Relaxed point defects in SrLaGaO4 (P212121)

Each is one defect in a periodic cell, named by the atoms that it adds and removes. Nearby atoms may have rearranged, and its site needn't be the most stable one. Unless it was free, the lattice is the bulk crystal's, which may come from another functional.

Ga in place of one O atom (Ga17La16O63Sr16, charge +2, atomic moments summing to 0.6 μB), loosely relaxed in r2SCAN:
112
Lattice="0 7.1571 -9.888 0 7.1571 9.888 11.7372 7.1571 0" pbc="T T T"
Ga 11.643 14.627 -9.001
O 1.48 7.064 -8.137
La 3.027 8.957 -7.993
O 10.386 14.09 -7.756
O 7.295 10.57 -7.22
La 8.739 12.604 -6.934
O 4.443 10.582 -6.739
Ga 6.066 10.978 -5.913
Sr 0.179 7.676 -5.777
O 2.795 7.848 -5.683
O 8.717 15.104 -5.577
O 6.59 12.633 -5.316
O 0.853 5.361 -5.228
O 9.571 12.443 -4.592
O 3.563 12.503 -4.582
Sr 3.644 9.743 -4.389
O 6.111 9.858 -4.42
O 11.483 16.817 -4.378
Ga 2.941 6.838 -4.122
Sr 8.89 10.164 -4.121
Ga 8.858 14.06 -4.045
Ga 1.805 11.89 -3.943
O 1.478 7.14 -3.057
O 4.313 7.585 -3.069
O 7.304 14.376 -3.09
O 7.297 7.189 -2.995
La 5.769 12.505 -2.952
La 11.573 12.489 -2.934
O 10.132 14.512 -2.76
O 4.224 14.6 -2.739
O 1.496 3.885 -2.067
O 4.315 10.711 -2.081
La 0.047 1.809 -1.959
La 0.073 8.875 -2.049
O 7.376 11.08 -2.028
O 1.425 11.315 -1.96
La 5.952 16.103 -2.016
O 10.089 17.757 -2.013
La 5.985 8.912 -1.944
O 10.213 10.731 -1.937
Ga 2.855 10.509 -0.973
Ga 2.85 3.324 -0.916
Sr 2.747 6.597 -0.873
Ga 8.727 10.535 -0.861
Sr 2.665 13.65 -0.812
Sr 8.582 13.758 -0.783
Ga 8.682 17.653 -0.842
Sr 8.409 6.6 -0.694
O 0.119 6.316 -0.585
O 5.761 6.399 -0.637
O 5.952 13.454 -0.64
O 11.673 20.737 -0.635
O 2.117 8.906 -0.455
O 2.136 1.685 -0.45
O 7.991 8.936 -0.322
O 7.958 16.051 -0.307
O 5.046 16.179 0.313
O 5.051 9.059 0.355
O 10.978 9.111 0.373
O 10.959 16.187 0.357
O 3.066 4.396 0.598
O 3.072 11.554 0.55
O 8.914 11.612 0.634
O 9.031 18.801 0.568
Sr 5.778 4.136 0.669
Sr 5.734 11.339 0.839
Ga 5.813 14.574 0.83
Ga 5.745 7.434 0.901
Sr 11.548 11.397 0.925
Ga 11.702 14.58 0.89
Sr 11.604 18.472 0.856
O 7.344 7.108 1.779
O 1.485 7.101 1.926
La 3.037 9.038 1.947
O 7.337 14.271 1.854
La 8.951 9.033 1.982
O 4.51 14.032 2.049
La 8.949 16.15 1.976
O 10.415 14.04 2.144
O 4.494 6.919 2.171
O 1.39 3.316 2.841
La 2.922 5.336 2.807
O 1.382 10.495 2.785
O 7.28 10.416 2.892
La 2.856 12.58 2.905
O 4.444 10.724 3.028
La 8.728 12.578 2.97
O 10.298 17.867 3.075
O 10.298 10.729 3.152
Sr 6.067 14.829 4.043
Sr 6.155 7.81 4.092
Ga 0.094 10.934 4.071
Ga 5.942 10.984 4.07
Ga 0.145 3.819 4.206
Sr 0.164 7.67 4.185
O 8.681 15.191 4.307
O 2.807 8.189 4.358
O 6.703 12.592 4.587
O 3.791 12.457 5.244
O 9.554 12.541 5.371
O 0.044 9.781 5.53
O 5.887 9.905 5.575
Sr 8.971 10.118 5.589
Sr 2.928 10.321 5.727
Ga 3.1 7.123 5.776
Ga 8.77 14.156 5.826
O 1.392 6.689 6.494
La 5.723 12.513 6.891
O 10.065 14.748 7.051
La 11.099 12.577 7.241
O 4.316 10.782 7.907
O 7.253 11.165 8.065

Ga in place of one O atom (Ga17La16O63Sr16, charge +4, atomic moments summing to 0.7 μB), loosely relaxed in r2SCAN:
112
Lattice="0 7.1571 -9.888 0 7.1571 9.888 11.7372 7.1571 0" pbc="T T T"
Ga 11.697 14.471 -9.075
O 1.493 7.069 -8.093
La 3.111 8.912 -7.898
O 10.403 13.938 -7.857
O 7.252 10.506 -7.046
La 8.663 12.622 -6.929
O 4.449 10.621 -6.83
Sr 0.166 7.594 -5.872
Ga 5.948 10.987 -5.821
O 0.875 5.223 -5.566
O 2.769 7.876 -5.524
O 8.946 15.136 -5.513
O 6.593 12.616 -5.276
O 3.566 12.374 -4.582
O 9.62 12.43 -4.641
O 11.546 17.058 -4.416
O 5.804 9.914 -4.311
Sr 8.803 10.176 -4.164
Sr 3.182 10.03 -4.082
Ga 2.96 6.849 -3.991
Ga 8.96 14.044 -4.003
La 11.644 12.293 -3.167
O 7.365 14.378 -3.121
O 7.378 7.19 -3.014
La 5.713 12.48 -2.972
O 1.454 7.014 -2.891
O 4.272 7.535 -2.856
O 4.271 14.591 -2.848
O 10.237 14.333 -2.643
La 0.033 8.898 -2.082
O 1.503 10.898 -2.136
O 7.415 11.053 -2.148
La 0.047 1.668 -2.027
O 1.505 3.807 -2.03
La 5.99 8.92 -1.983
La 5.968 16.055 -2.007
O 10.219 17.976 -1.946
O 4.329 10.753 -1.778
O 10.304 10.849 -1.718
Ga 8.668 17.701 -0.961
Ga 2.918 3.31 -0.889
Sr 8.692 6.686 -0.852
Ga 8.683 10.581 -0.862
Ga 2.754 10.487 -0.805
O 0.065 13.463 -0.756
Sr 2.756 13.739 -0.818
Sr 8.488 13.761 -0.813
Sr 3.072 6.686 -0.691
O 5.869 13.473 -0.653
O 5.869 6.298 -0.602
O 7.928 16.107 -0.38
O 2.048 1.757 -0.309
O 7.95 8.949 -0.337
O 1.941 8.897 -0.119
O 10.807 8.813 0.224
O 10.84 16.227 0.169
O 5.001 8.942 0.345
O 5.017 16.147 0.316
Sr 0.297 3.623 0.547
O 8.746 18.835 0.502
O 2.976 4.416 0.601
O 8.452 11.655 0.633
Sr 11.333 18.617 0.633
Sr 5.824 4.093 0.746
Sr 5.713 11.308 0.663
O 2.891 11.592 0.669
Ga 5.798 14.557 0.847
Ga 5.854 7.382 0.892
Ga 0.393 8.476 1.283
O 1.482 6.978 1.674
O 7.36 14.297 1.795
O 7.351 7.234 1.928
La 8.952 9.016 1.944
La 8.844 16.206 1.945
O 4.526 6.834 2.102
La 3.284 8.948 2.117
O 4.552 14.037 2.136
Ga 11.696 13.075 2.263
O 10.642 14.561 2.39
O 0.972 9.73 2.641
O 10.405 10.922 2.689
O 1.421 3.087 2.857
La 2.983 5.301 2.941
La 2.915 12.618 2.942
La 8.561 12.57 2.921
O 10.203 17.963 2.867
O 4.504 10.739 2.983
O 7.436 10.354 3.172
Ga 0.042 3.673 3.923
Ga 11.708 18.012 3.866
O 0.603 5.486 4.054
Ga 5.947 10.991 4.1
Sr 6.027 14.936 4.142
Sr 6.227 7.796 4.209
O 2.901 8.045 4.333
O 8.554 15.207 4.314
Sr 0.236 7.89 4.503
O 6.64 12.634 4.561
O 9.574 12.462 5.195
O 3.727 12.42 5.342
O 11.539 17.174 5.531
O 5.735 9.892 5.567
Sr 8.802 10.21 5.664
Ga 8.822 14.07 5.744
Ga 3.026 6.907 5.794
Sr 3.189 10.145 5.851
O 1.416 7.149 6.687
La 11.589 12.406 6.832
La 5.763 12.516 6.925
O 10.23 14.598 6.859
O 7.384 11.007 7.674
O 4.407 10.777 8

Ga in place of one O atom (Ga17La16O63Sr16, charge -2, atomic moments summing to 0.5 μB), loosely relaxed in r2SCAN:
112
Lattice="0 7.1571 -9.888 0 7.1571 9.888 11.7372 7.1571 0" pbc="T T T"
Ga 11.566 14.532 -8.998
O 1.49 7.017 -8.275
La 3.039 9.007 -7.917
O 10.331 14.055 -7.709
O 7.278 10.382 -7.155
La 8.733 12.474 -6.893
O 4.437 10.637 -6.76
Sr 0.126 8.05 -5.783
Ga 6.02 10.9 -5.846
O 8.323 14.965 -5.692
O 2.815 8.03 -5.596
O 0.674 5.708 -5.51
O 6.847 12.467 -5.296
O 4.17 12.609 -4.833
O 9.571 12.413 -4.456
Sr 2.8 10.418 -4.372
O 6.155 9.809 -4.348
O 0.14 10.332 -4.326
Sr 8.865 10.121 -4.152
Ga 8.845 14.072 -4.154
Ga 3 6.96 -4.115
O 10.39 15.013 -3.641
O 4.46 7.392 -3.056
La 11.636 12.565 -3.068
O 1.571 7.223 -2.984
La 5.813 12.451 -2.991
O 7.449 7.093 -2.946
O 7.498 14.295 -2.905
O 4.373 14.553 -2.934
O 4.238 10.743 -2.192
La 0.056 8.877 -1.993
La 5.973 8.867 -2.047
La 6.007 15.996 -1.961
O 10.188 10.734 -1.89
O 7.31 10.985 -1.929
O 10.165 17.813 -1.949
La 0.109 1.805 -1.792
O 1.342 11.164 -1.714
O 1.336 4.223 -1.508
O 11.126 13.751 -1.06
Sr 2.976 6.543 -0.928
Ga 8.693 10.339 -0.878
Ga 2.914 10.522 -0.934
Ga 2.852 3.427 -0.801
Sr 8.581 6.357 -0.753
Sr 2.944 13.825 -0.801
Ga 8.771 17.551 -0.777
O 5.603 6.334 -0.69
O 5.769 13.456 -0.619
Sr 8.616 13.578 -0.615
O 8.083 8.663 -0.456
O 2.199 1.77 -0.352
O 2.366 8.844 -0.409
O 8.094 15.919 -0.28
O 5.11 16.15 0.312
O 5.217 9.099 0.352
O 11.117 16.185 0.436
O 10.995 9.083 0.465
Sr 11.359 11.494 0.479
O 3.179 11.55 0.596
Sr 11.719 18.503 0.595
O 3.255 4.401 0.719
Ga 0.16 7.312 0.66
O 8.745 11.313 0.69
O 9.147 18.605 0.714
Sr 5.81 4.127 0.763
Ga 5.734 7.39 0.823
Sr 5.773 11.361 0.859
Ga 5.804 14.542 0.894
O 10.098 13.635 1.485
O 7.267 6.782 1.653
O 7.309 14.09 1.836
La 3.017 9.101 1.938
O 4.368 7.016 2.047
La 8.781 8.868 1.975
O 4.474 14.081 2.12
La 9.113 15.991 2.05
O 7.177 10.433 2.835
O 1.336 10.589 2.753
La 2.832 5.398 2.898
Ga 11.49 13.493 2.945
La 8.642 12.435 3.043
La 2.782 12.634 2.964
O 1.475 3.174 3.059
O 4.348 10.66 3.123
O 10.123 10.17 3.366
O 10.231 17.646 3.484
Ga 11.679 11.175 3.816
Ga 5.909 10.888 4.088
Ga 0.12 11.145 4.055
Sr 5.995 14.865 4.121
Sr 5.793 7.502 4.204
O 8.494 15.025 4.238
O 2.93 8.058 4.325
O 6.543 12.553 4.573
Sr 0.477 8.183 4.87
O 1.572 5.563 5.132
O 3.565 12.417 5.3
O 9.409 12.365 5.527
O 5.871 9.858 5.627
Sr 9.111 9.977 5.658
O 0.52 10.375 5.737
Ga 2.968 6.773 5.768
Sr 3.201 10.086 5.776
Ga 8.896 14.107 5.787
O 10.365 14.96 6.571
La 5.793 12.442 6.911
La 11.616 12.483 6.854
O 1.602 7.414 7.012
O 4.277 10.739 7.926
O 7.245 11.11 8.28
O 11.343 13.588 9.179

Ga in place of one Sr atom (Ga17La16O64Sr15, charge +1), loosely relaxed in r2SCAN:
112
Lattice="0 7.1571 -9.888 0 7.1571 9.888 11.7372 7.1571 0" pbc="T T T"
Ga 11.65 14.55 -8.922
La 3.086 9.053 -7.948
O 1.422 7.241 -7.842
O 10.62 14.232 -7.358
O 7.289 10.55 -7.09
La 8.749 12.624 -6.865
O 4.418 10.687 -6.798
Ga 0.53 7.496 -6.072
Ga 5.97 11.003 -5.841
O 2.589 7.88 -5.583
O 8.504 15.165 -5.507
O 0.663 5.712 -5.397
O 6.663 12.615 -5.29
O 0.062 9.003 -5.039
O 9.53 12.444 -4.566
O 3.746 12.473 -4.604
O 5.84 9.912 -4.347
Sr 3.099 10.163 -4.167
Ga 2.912 6.872 -4.058
Sr 8.946 10.169 -4.072
Ga 8.864 14.099 -4.037
O 7.334 7.224 -3.034
O 4.322 7.517 -3.017
La 5.762 12.491 -2.963
O 7.329 14.344 -2.998
O 1.543 7.03 -2.851
La 11.592 12.477 -2.949
O 4.3 14.631 -2.838
O 10.126 14.473 -2.722
O 1.455 10.849 -2.209
O 10.21 17.727 -2.18
O 1.504 3.823 -2.051
O 7.39 11.027 -2.065
La 0.079 8.751 -1.972
La 5.933 8.927 -1.996
La 5.985 16.087 -1.962
La 0.108 1.734 -1.932
O 4.318 10.774 -1.925
O 10.245 10.74 -1.836
Ga 8.793 17.691 -0.958
Ga 2.868 3.361 -0.876
Ga 2.794 10.497 -0.918
Sr 2.849 6.615 -0.758
Sr 8.539 6.647 -0.802
Ga 8.703 10.512 -0.841
Sr 2.829 13.76 -0.848
Sr 8.596 13.787 -0.78
O 5.846 6.359 -0.641
O 5.873 13.447 -0.565
O 0.057 6.301 -0.543
O 0.117 13.445 -0.504
O 2.166 1.719 -0.335
O 2.11 8.896 -0.285
O 7.929 8.944 -0.257
O 8.025 16.118 -0.35
O 5.026 9.012 0.349
O 5.095 16.187 0.346
O 10.958 16.166 0.331
O 10.865 8.942 0.357
O 2.849 11.648 0.546
O 9.073 18.828 0.484
O 3.154 4.469 0.578
O 8.822 11.658 0.614
Sr 11.502 11.314 0.742
Sr 5.741 4.183 0.776
Sr 5.855 11.241 0.769
Sr 11.723 18.414 0.816
Ga 5.809 7.422 0.887
Ga 5.808 14.57 0.906
Ga 11.679 14.563 0.935
O 7.389 7.057 1.795
O 7.356 14.341 1.884
O 1.449 7.152 1.98
La 3.049 9.013 2.004
La 8.946 16.217 1.954
O 4.509 6.899 2.124
La 8.953 8.995 2.101
O 4.511 14.107 2.161
O 10.384 14.127 2.202
O 1.41 3.43 2.554
O 7.314 10.48 2.903
La 2.832 5.401 2.955
O 1.465 10.562 2.95
O 4.482 10.748 2.954
O 10.281 10.78 3.009
La 2.913 12.582 2.953
La 8.732 12.624 2.965
O 10.346 17.961 2.978
Ga 0.141 3.47 3.909
Ga 5.94 10.998 4.046
Ga 0.069 11.097 4.05
Sr 0.182 7.652 4.244
Sr 5.998 7.726 4.162
Sr 6.121 14.943 4.162
O 2.827 8.007 4.353
O 8.715 15.225 4.366
O 6.638 12.615 4.611
O 0.78 5.01 4.76
O 3.63 12.404 5.293
O 9.571 12.498 5.32
O 5.839 9.906 5.54
O 11.703 17.173 5.545
Sr 8.667 10.239 5.665
Ga 3.011 6.911 5.836
Sr 3.056 10.119 5.793
Ga 8.858 14.115 5.846
O 1.434 7.149 6.786
La 5.703 12.505 6.914
La 11.56 12.458 6.945
O 10.187 14.633 7.053
O 7.394 11.108 7.816
O 4.358 10.747 7.942

Ga in place of one Sr atom (Ga17La16O64Sr15, charge -1), loosely relaxed in r2SCAN:
112
Lattice="0 7.1571 -9.888 0 7.1571 9.888 11.7372 7.1571 0" pbc="T T T"
Ga 11.654 14.542 -9.022
O 10.131 13.788 -8.284
O 1.408 7.041 -7.976
La 3.017 8.993 -7.925
O 7.252 10.413 -6.981
La 8.659 12.561 -6.896
O 4.407 10.662 -6.845
Ga 0.491 7.503 -5.962
Ga 5.909 10.947 -5.81
O 2.713 7.936 -5.553
O 8.588 15.135 -5.555
O 0.804 5.54 -5.384
O 6.604 12.573 -5.293
O 3.695 12.413 -4.593
O 9.573 12.448 -4.554
O 5.758 9.855 -4.325
Sr 3.092 10.126 -4.109
Sr 9.041 10.145 -4.108
Ga 8.91 14.099 -4.06
O 11.685 17.321 -4.135
Ga 2.977 6.873 -4.047
O 7.356 7.162 -3.032
La 5.776 12.435 -2.961
La 11.632 12.536 -2.985
O 7.368 14.274 -3.026
O 1.545 7.131 -2.913
O 4.349 7.426 -2.905
O 4.335 14.546 -2.858
O 10.158 14.658 -2.79
O 1.559 3.872 -2.103
O 7.442 10.968 -2.077
La 0.145 1.761 -1.959
La 0.139 8.936 -1.996
La 6.003 8.868 -1.982
O 1.601 11.114 -2.035
La 5.997 16.019 -1.996
O 4.408 10.719 -1.918
O 10.281 10.774 -1.877
O 10.286 18.021 -1.757
Ga 2.88 3.343 -0.895
Ga 2.908 10.511 -0.864
Sr 2.756 13.699 -0.862
Ga 8.696 17.615 -0.909
Sr 2.788 6.585 -0.772
Ga 8.769 10.469 -0.849
Sr 8.665 13.71 -0.819
Sr 8.678 6.555 -0.7
O 0.187 13.541 -0.682
O 0.039 6.299 -0.593
O 5.958 6.271 -0.611
O 5.947 13.423 -0.579
O 2.201 1.701 -0.367
O 2.17 8.894 -0.363
O 8.027 15.978 -0.376
O 8.06 8.862 -0.286
O 5.092 8.986 0.324
O 5.109 16.164 0.345
O 10.972 16.201 0.343
O 11.023 9.052 0.408
O 3.03 4.428 0.594
O 3.134 11.604 0.61
O 8.897 11.604 0.615
O 8.653 18.641 0.628
Sr 11.456 18.552 0.742
Sr 5.742 4.131 0.824
Sr 5.802 11.251 0.793
Sr 11.55 11.359 0.842
Ga 5.805 7.372 0.877
Ga 5.802 14.541 0.894
Ga 11.659 14.575 0.879
O 7.284 7.125 1.936
O 1.453 7.151 1.878
O 7.323 14.292 1.917
La 3.061 8.992 1.961
La 8.906 16.157 1.966
O 4.457 6.858 2.054
La 9.007 8.927 2.065
O 10.354 14.065 2.111
O 4.493 14.099 2.153
O 1.42 3.369 2.791
O 7.312 10.445 2.845
O 1.408 10.479 2.825
La 2.898 12.536 2.941
La 2.81 5.402 2.96
O 4.472 10.681 3.014
La 8.713 12.577 2.991
O 10.295 17.912 3.014
O 10.287 10.741 3.101
Ga 0.087 11.037 4.01
Ga 0.122 3.726 4.069
Sr 6.015 7.714 4.128
Sr 0.206 7.757 4.134
Ga 5.979 10.932 4.053
Sr 6.093 14.901 4.145
O 2.918 8.003 4.308
O 8.734 15.185 4.356
O 0.77 5.45 4.521
O 6.631 12.58 4.581
O 3.691 12.415 5.299
O 9.56 12.474 5.336
O 5.752 9.843 5.53
O 11.702 17.123 5.517
Sr 9.095 10.133 5.731
Ga 3.025 6.9 5.796
Sr 3.117 10.122 5.759
Ga 8.887 14.102 5.858
O 1.488 7.248 6.752
La 5.775 12.443 6.909
La 11.655 12.495 6.877
O 10.201 14.677 7.037
O 7.44 10.922 7.687
O 4.4 10.732 7.972

Ga in place of one La atom (Ga17La15O64Sr16, charge -2), loosely relaxed in r2SCAN:
112
Lattice="0 7.1571 -9.888 0 7.1571 9.888 11.7372 7.1571 0" pbc="T T T"
Sr 5.83 11.265 -9.09
Ga 11.644 14.467 -8.949
O 1.469 7.165 -7.968
La 3.068 8.99 -7.907
O 10.342 14.091 -7.67
O 4.452 10.773 -6.963
O 7.25 10.376 -6.914
La 8.698 12.532 -6.945
Ga 5.882 10.97 -5.8
Sr 0.213 7.738 -5.714
O 2.843 8.055 -5.49
O 8.652 15.221 -5.512
O 0.778 5.402 -5.36
O 6.647 12.572 -5.263
O 3.727 12.403 -4.624
O 9.58 12.46 -4.586
O 5.672 9.838 -4.351
O 11.679 17.095 -4.362
Sr 8.987 10.138 -4.179
Ga 8.879 14.087 -4.077
Ga 3.007 6.901 -4.044
Sr 3.023 10.164 -3.998
O 1.437 7.061 -3.095
O 7.365 7.129 -3.037
La 11.609 12.44 -3.012
O 7.42 14.298 -2.964
O 10.264 14.696 -2.963
La 5.787 12.445 -2.938
O 4.315 14.533 -2.865
O 4.267 7.42 -2.767
Ga 0.043 8.75 -2.373
O 1.53 3.792 -2.201
O 7.44 10.915 -2.196
La 0.1 1.71 -1.979
La 6.008 8.848 -1.957
O 1.834 11.511 -1.978
La 5.956 16.01 -1.969
O 4.501 10.702 -1.863
O 10.252 10.698 -1.928
O 10.142 18.211 -1.747
Ga 2.822 3.398 -0.909
Ga 8.725 10.488 -0.911
Sr 8.72 6.535 -0.819
Sr 2.506 6.784 -0.8
Ga 2.988 10.627 -0.831
Sr 2.721 13.743 -0.837
Sr 8.846 13.874 -0.782
Ga 8.651 17.673 -0.831
O 6.021 6.274 -0.601
O 11.648 13.29 -0.563
O 0.056 13.408 -0.552
O 5.911 13.442 -0.595
O 8.047 8.851 -0.36
O 2.125 1.776 -0.33
O 7.911 16.056 -0.317
O 2.201 9.132 -0.139
O 10.93 8.928 0.342
Sr 0.131 10.849 0.33
O 5.159 8.999 0.385
O 5.058 16.146 0.357
O 2.87 4.555 0.526
O 10.657 15.987 0.46
O 8.809 11.609 0.555
O 3.201 11.732 0.655
O 8.503 18.774 0.655
Sr 11.622 11.208 0.794
Sr 5.787 11.31 0.826
Ga 5.832 7.355 0.885
Ga 5.799 14.533 0.896
Ga 11.587 14.469 0.875
O 1.466 7.146 1.776
O 7.335 7.127 1.933
O 7.315 14.233 1.911
La 3.136 8.988 2.022
La 8.913 8.965 1.983
La 8.888 16.103 2.044
O 4.531 6.863 2.128
O 10.405 13.921 2.225
O 4.512 14.098 2.191
O 1.403 3.297 2.824
O 1.406 10.423 2.775
La 2.827 5.416 2.908
O 7.249 10.443 2.854
La 2.828 12.567 2.944
O 10.312 10.691 2.984
La 8.696 12.531 2.973
O 10.254 17.85 3
O 4.437 10.724 3.075
Ga 0.073 3.844 4.018
Ga 0.066 10.955 3.953
Sr 0.201 7.724 4.123
Sr 6.056 7.705 4.137
Ga 5.954 10.95 4.1
Sr 6.048 14.872 4.155
O 2.869 7.966 4.325
O 8.714 15.132 4.373
O 0.818 5.44 4.567
O 6.652 12.567 4.644
O 3.732 12.45 5.292
O 9.591 12.401 5.273
O 5.739 9.811 5.544
O 11.623 17.033 5.469
Sr 3.102 10.13 5.741
Ga 2.993 6.852 5.813
Ga 8.885 14.012 5.836
Sr 9.051 10.129 5.871
O 1.468 7.242 6.787
La 11.664 12.428 6.945
La 5.726 12.451 6.967
O 10.205 14.545 7.035
O 7.361 10.922 7.744
O 4.363 10.711 7.981

Ga in place of one La atom (Ga17La15O64Sr16, charge -1, atomic moments summing to 0.7 μB), loosely relaxed in r2SCAN:
112
Lattice="0 7.1571 -9.888 0 7.1571 9.888 11.7372 7.1571 0" pbc="T T T"
Sr 5.916 11.191 -9.125
Ga 11.638 14.469 -8.974
O 1.482 7.137 -8.022
La 3.08 8.978 -7.921
O 10.371 14.116 -7.652
O 7.269 10.47 -7.024
O 4.47 10.775 -6.998
La 8.748 12.555 -6.937
Ga 5.905 10.977 -5.84
Sr 0.272 7.723 -5.744
O 2.895 8.024 -5.523
O 8.613 15.215 -5.536
O 0.818 5.401 -5.325
O 6.692 12.557 -5.254
O 3.742 12.416 -4.638
O 9.631 12.53 -4.557
O 5.7 9.847 -4.385
O 11.697 17.021 -4.301
Sr 8.997 10.194 -4.164
Ga 8.871 14.136 -4.071
Ga 3.001 6.905 -4.04
Sr 3.025 10.158 -4.03
O 1.419 7.175 -3.121
O 7.345 7.142 -3.029
La 11.627 12.52 -2.967
O 7.415 14.302 -2.958
La 5.784 12.437 -2.945
O 10.227 14.789 -2.925
O 4.27 7.41 -2.759
O 4.316 14.525 -2.847
Ga 11.477 16.164 -2.53
O 1.549 3.847 -2.21
O 7.438 10.935 -2.171
La 0.101 1.757 -2
La 5.992 8.863 -1.967
O 1.781 11.468 -2.032
La 5.956 16 -1.968
O 10.288 17.695 -1.983
O 4.461 10.7 -1.865
O 10.252 10.734 -1.928
Ga 2.818 3.417 -0.906
Ga 8.735 10.497 -0.9
Ga 2.92 10.609 -0.853
Ga 8.776 17.561 -0.889
Sr 8.668 6.568 -0.787
Sr 2.476 6.818 -0.83
Sr 2.708 13.74 -0.827
Sr 8.773 13.839 -0.754
O 6.031 6.224 -0.58
O 11.649 13.295 -0.557
O 5.967 13.418 -0.585
O 11.728 20.503 -0.549
O 2.116 1.785 -0.353
O 8.016 8.88 -0.343
O 7.874 16.056 -0.287
O 2.096 9.136 -0.149
O 10.929 8.935 0.333
O 5.044 16.112 0.346
O 5.11 8.955 0.365
O 10.66 16.008 0.419
O 2.794 4.55 0.546
Sr 0.069 10.921 0.527
O 8.849 11.595 0.589
O 3.168 11.702 0.641
O 8.863 18.724 0.553
Sr 11.629 11.219 0.823
Sr 5.756 11.276 0.804
Ga 5.807 7.322 0.889
Ga 5.814 14.516 0.898
Ga 11.585 14.493 0.86
O 1.449 7.146 1.794
O 7.354 7.078 1.88
O 7.328 14.248 1.929
La 3.102 8.976 2.014
La 8.908 8.971 1.979
La 8.905 16.117 2.054
O 4.527 6.879 2.165
O 10.397 13.947 2.217
O 4.529 14.069 2.182
O 1.398 10.435 2.788
O 1.4 3.237 2.903
La 2.836 5.404 2.897
O 7.255 10.443 2.861
La 2.847 12.57 2.944
La 8.703 12.549 2.969
O 4.427 10.702 3.083
O 10.298 10.665 3.069
O 10.27 17.848 3.066
Ga 0.09 10.956 4.01
Ga 0.07 3.815 4.071
Sr 0.211 7.708 4.126
Sr 6.03 7.677 4.133
Ga 5.944 10.949 4.091
Sr 6.021 14.835 4.179
O 2.853 7.98 4.344
O 8.706 15.177 4.389
O 0.811 5.403 4.622
O 6.693 12.536 4.664
O 9.607 12.446 5.301
O 3.756 12.457 5.304
O 11.655 17.008 5.499
O 5.813 9.817 5.558
Sr 3.093 10.148 5.745
Sr 8.8 10.211 5.714
Ga 2.993 6.855 5.821
Ga 8.875 14.056 5.85
O 1.46 7.223 6.803
La 5.732 12.454 6.992
La 11.644 12.473 6.954
O 10.185 14.557 7.081
O 7.458 10.973 7.776
O 4.382 10.713 8.007
